Relaxed structures: Fddd TiSi2(111) on Fm-3m TiC(100)

4 cells of TiSi2(111) on 10 of TiC(100), with [01-1] along [011]; the film is strained by +3.9% and +0.1% in the plane and −0.6% along its normal. The learned potential PET-MAD placed the film on the substrate, for up to three pairs of terminations. DFT then relaxed up to 6 Å on each side of the interface, with the rest of the substrate held and the rest of the film rigid, and the same atoms of each slab alone.

The strained slab of Fddd TiSi2(111) alone (64 Si and 32 Ti atoms), relaxed in r2SCAN+rVV10:
96
Lattice="6.1178 0 0 0 15.2945 0 0 0 26.88" pbc="T T F"
Si 5.472 2.602 6.533
Si 2.413 6.425 6.532
Si 5.472 10.249 6.533
Si 2.413 14.072 6.532
Si 1.685 2.71 7.163
Si 4.744 6.534 7.163
Si 1.685 10.357 7.163
Si 4.743 14.181 7.164
Ti 0.611 0.389 7.449
Ti 3.67 4.212 7.449
Ti 0.611 8.036 7.449
Ti 3.67 11.859 7.449
Ti 3.583 1.147 8.234
Ti 0.524 4.97 8.234
Ti 3.583 8.794 8.234
Ti 0.524 12.617 8.234
Si 5.658 2.62 8.858
Si 2.599 6.443 8.858
Si 5.658 10.267 8.858
Si 2.599 14.091 8.858
Si 2.581 3.4 9.603
Si 5.639 7.224 9.603
Si 2.581 11.047 9.603
Si 5.64 14.871 9.603
Si 1.504 1.158 9.858
Si 4.562 4.982 9.858
Si 1.504 8.806 9.858
Si 4.562 12.629 9.858
Si 4.487 1.901 10.852
Si 1.428 5.724 10.852
Si 4.487 9.548 10.852
Si 1.428 13.372 10.852
Ti 0.495 3.372 11.124
Ti 3.554 7.196 11.124
Ti 0.495 11.02 11.124
Ti 3.554 14.843 11.124
Ti 0.412 0.346 12.071
Ti 3.471 4.17 12.071
Ti 0.412 7.994 12.071
Ti 3.471 11.817 12.071
Si 2.502 1.822 12.374
Si 5.561 5.646 12.374
Si 2.502 9.469 12.374
Si 5.561 13.293 12.374
Si 5.544 2.591 13.311
Si 2.485 6.414 13.311
Si 5.544 10.238 13.311
Si 2.485 14.062 13.311
Si 4.42 0.358 13.571
Si 1.361 4.182 13.571
Si 4.42 8.005 13.571
Si 1.361 11.829 13.571
Si 1.347 1.129 14.504
Si 4.406 4.953 14.504
Si 1.347 8.777 14.504
Si 4.406 12.6 14.504
Ti 3.434 2.608 14.808
Ti 0.375 6.432 14.808
Ti 3.434 10.255 14.808
Ti 0.375 14.079 14.808
Ti 0.306 3.373 15.733
Ti 3.365 7.196 15.733
Ti 0.306 11.02 15.733
Ti 3.365 14.844 15.733
Si 5.502 1.026 16.034
Si 2.443 4.849 16.034
Si 5.502 8.673 16.034
Si 2.443 12.497 16.034
Si 2.352 1.781 17.012
Si 5.411 5.604 17.012
Si 2.352 9.428 17.012
Si 5.411 13.252 17.012
Si 4.318 3.356 17.265
Si 1.259 7.179 17.265
Si 4.318 11.003 17.265
Si 1.259 14.827 17.265
Si 4.264 0.336 17.982
Si 1.205 4.159 17.982
Si 4.264 7.983 17.982
Si 1.205 11.807 17.982
Ti 0.266 1.769 18.61
Ti 3.325 5.593 18.61
Ti 0.266 9.416 18.61
Ti 3.325 13.24 18.61
Ti 3.237 2.515 19.421
Ti 0.178 6.339 19.421
Ti 3.237 10.162 19.421
Ti 0.178 13.986 19.421
Si 2.138 0.206 19.735
Si 5.197 4.03 19.735
Si 2.138 7.854 19.735
Si 5.197 11.677 19.735
Si 4.497 0.332 20.299
Si 1.438 4.155 20.299
Si 4.497 7.979 20.299
Si 1.438 11.803 20.299
